Relaxed structures from a DFT study of these cases:
- pseudomorphic Cu on Ag(100)
- Cu (Fm-3m)

They can include metastable forms and reference structures, such as a clean host or a free molecule. Learned potentials proposed many of the starting structures, and made any amorphous part.

Whole layers (Ag9Cu), relaxed in r2SCAN+rVV10 with the first 2 atoms held:
10
Lattice="2.8829 0 0 0 2.8829 0 0 0 38.3" pbc="T T F"
Ag 0 0 2
Ag 1.441 1.441 4.039
Ag 0 0 6.085
Ag 1.441 1.441 8.131
Ag 0 0 10.173
Ag 1.441 1.441 12.213
Ag 0 0 14.254
Ag 1.441 1.441 16.297
Ag 0 0 18.357
Cu 1.441 1.441 20.01

Whole layers (Ag9Cu), relaxed in PBEsol with the first 2 atoms held:
10
Lattice="2.8668 0 0 0 2.8668 0 0 0 38.0859" pbc="T T F"
Ag 0 0 1.989
Ag 1.433 1.433 4.016
Ag 0 0 6.047
Ag 1.433 1.433 8.079
Ag 0 0 10.107
Ag 1.433 1.433 12.134
Ag 0 0 14.162
Ag 1.433 1.433 16.191
Ag 0 0 18.235
Cu 1.433 1.433 19.891

Whole layers (Ag9Cu), relaxed in rev-vdW-DF2 with the first 2 atoms held:
10
Lattice="2.9051 0 0 0 2.9051 0 0 0 38.5961" pbc="T T F"
Ag 0 0 2.015
Ag 1.453 1.453 4.07
Ag 0 0 6.129
Ag 1.453 1.453 8.189
Ag 0 0 10.245
Ag 1.453 1.453 12.3
Ag 0 0 14.356
Ag 1.453 1.453 16.412
Ag 0 0 18.483
Cu 1.453 1.453 20.169

Whole layers (Ag9Cu), relaxed in RPBE with the first 2 atoms held:
10
Lattice="2.9775 0 0 0 2.9775 0 0 0 39.5578" pbc="T T F"
Ag 0 0 2.066
Ag 1.489 1.489 4.171
Ag 0 0 6.284
Ag 1.489 1.489 8.398
Ag 0 0 10.508
Ag 1.489 1.489 12.616
Ag 0 0 14.725
Ag 1.489 1.489 16.833
Ag 0 0 18.96
Cu 1.489 1.489 20.656

Whole layers (Ag9Cu2), relaxed in r2SCAN+rVV10 with the first 2 atoms held:
11
Lattice="2.8829 0 0 0 2.8829 0 0 0 38.3" pbc="T T F"
Ag 0 0 2
Ag 1.441 1.441 4.039
Ag 0 0 6.088
Ag 1.441 1.441 8.137
Ag 2.882 2.882 10.182
Ag 1.441 1.441 12.226
Ag 2.882 2.882 14.268
Ag 1.441 1.441 16.311
Ag 2.882 2.882 18.353
Cu 1.441 1.441 20.107
Cu 2.882 2.882 21.407

Whole layers (Ag9Cu2), relaxed in PBEsol with the first 2 atoms held:
11
Lattice="2.8668 0 0 0 2.8668 0 0 0 38.0859" pbc="T T F"
Ag 0 0 1.989
Ag 1.433 1.433 4.016
Ag 0.001 0.001 6.051
Ag 1.434 1.434 8.086
Ag 0.001 0.001 10.119
Ag 1.435 1.435 12.151
Ag 0.002 0.002 14.18
Ag 1.436 1.436 16.21
Ag 0.003 0.003 18.239
Cu 1.436 1.436 19.989
Cu 0.003 0.003 21.311

Whole layers (Ag9Cu2), relaxed in rev-vdW-DF2 with the first 2 atoms held:
11
Lattice="2.9051 0 0 0 2.9051 0 0 0 38.5961" pbc="T T F"
Ag 0 0 2.015
Ag 1.453 1.453 4.07
Ag 0 0 6.131
Ag 1.453 1.453 8.193
Ag 0.001 0.001 10.251
Ag 1.454 1.454 12.309
Ag 0.001 0.001 14.366
Ag 1.454 1.454 16.423
Ag 0.002 0.002 18.479
Cu 1.454 1.454 20.257
Cu 0.002 0.002 21.598

Whole layers (Ag9Cu2), relaxed in RPBE with the first 2 atoms held:
11
Lattice="2.9775 0 0 0 2.9775 0 0 0 39.5578" pbc="T T F"
Ag 0 0 2.066
Ag 1.489 1.489 4.171
Ag 0 0 6.285
Ag 1.489 1.489 8.401
Ag 0 0 10.513
Ag 1.489 1.489 12.625
Ag 0 0 14.736
Ag 1.489 1.489 16.846
Ag 0 0 18.955
Cu 1.489 1.489 20.762
Cu 0 0 22.097

Whole layers (Ag9Cu3), relaxed in r2SCAN+rVV10 with the first 2 atoms held:
12
Lattice="2.8829 0 0 0 2.8829 0 0 0 38.3" pbc="T T F"
Ag 0 0 2
Ag 1.441 1.441 4.039
Ag 0 0 6.086
Ag 1.441 1.441 8.132
Ag 0 0 10.173
Ag 1.441 1.441 12.214
Ag 0 0 14.256
Ag 1.441 1.441 16.299
Ag 0 0 18.344
Cu 1.441 1.441 20.058
Cu 0 0 21.44
Cu 1.441 1.441 22.75

Whole layers (Ag9Cu3), relaxed in PBEsol with the first 2 atoms held:
12
Lattice="2.8668 0 0 0 2.8668 0 0 0 38.0859" pbc="T T F"
Ag 0 0 1.989
Ag 1.433 1.433 4.016
Ag 0 0 6.05
Ag 1.433 1.433 8.083
Ag 0 0 10.113
Ag 1.433 1.433 12.144
Ag 0 0 14.174
Ag 1.433 1.433 16.205
Ag 0 0 18.237
Cu 1.433 1.433 19.952
Cu 2.865 2.865 21.351
Cu 1.431 1.431 22.678

Whole layers (Ag9Cu3), relaxed in rev-vdW-DF2 with the first 2 atoms held:
12
Lattice="2.9051 0 0 0 2.9051 0 0 0 38.5961" pbc="T T F"
Ag 0 0 2.015
Ag 1.453 1.453 4.07
Ag 0 0 6.13
Ag 1.453 1.453 8.19
Ag 0 0 10.246
Ag 1.453 1.453 12.303
Ag 0 0 14.36
Ag 1.453 1.453 16.418
Ag 0 0 18.478
Cu 1.453 1.453 20.217
Cu 0 0 21.633
Cu 1.453 1.453 22.981

Whole layers (Ag9Cu3), relaxed in RPBE with the first 2 atoms held:
12
Lattice="2.9775 0 0 0 2.9775 0 0 0 39.5578" pbc="T T F"
Ag 0 0 2.066
Ag 1.489 1.489 4.171
Ag 0 0 6.286
Ag 1.489 1.489 8.401
Ag 0 0 10.51
Ag 1.489 1.489 12.62
Ag 0 0 14.73
Ag 1.489 1.489 16.842
Ag 0 0 18.955
Cu 1.489 1.489 20.72
Cu 0 0 22.142
Cu 1.489 1.489 23.485

Whole layers (Ag9Cu), relaxed in r2SCAN+rVV10 with the first 2 atoms held:
10
Lattice="2.8829 0 0 0 2.8829 0 0 0 38.3" pbc="T T F"
Ag 0 0 2
Ag 1.441 1.441 4.039
Ag 0 0 6.085
Ag 1.441 1.441 8.13
Ag 0 0 10.17
Ag 1.441 1.441 12.21
Ag 0 0 14.247
Ag 1.441 1.441 16.291
Cu 0 0 18.026
Ag 1.441 1.441 19.709

Whole layers (Ag9Cu), relaxed in PBEsol with the first 2 atoms held:
10
Lattice="2.8668 0 0 0 2.8668 0 0 0 38.0859" pbc="T T F"
Ag 0 0 1.989
Ag 1.433 1.433 4.016
Ag 0 0 6.047
Ag 1.433 1.433 8.08
Ag 0 0 10.107
Ag 1.433 1.433 12.135
Ag 0 0 14.16
Ag 1.433 1.433 16.191
Cu 0 0 17.93
Ag 1.433 1.433 19.613

Whole layers (Ag9Cu), relaxed in rev-vdW-DF2 with the first 2 atoms held:
10
Lattice="2.9051 0 0 0 2.9051 0 0 0 38.5961" pbc="T T F"
Ag 0 0 2.015
Ag 1.453 1.453 4.07
Ag 0 0 6.129
Ag 1.453 1.453 8.189
Ag 0 0 10.245
Ag 1.453 1.453 12.3
Ag 0 0 14.351
Ag 1.453 1.453 16.41
Cu 0 0 18.17
Ag 1.453 1.453 19.882

Whole layers (Ag9Cu), relaxed in RPBE with the first 2 atoms held:
10
Lattice="2.9775 0 0 0 2.9775 0 0 0 39.5578" pbc="T T F"
Ag 0 0 2.066
Ag 1.489 1.489 4.171
Ag 0 0 6.283
Ag 1.489 1.489 8.397
Ag 0 0 10.505
Ag 1.489 1.489 12.613
Ag 0 0 14.717
Ag 1.489 1.489 16.826
Cu 0 0 18.619
Ag 1.489 1.489 20.351
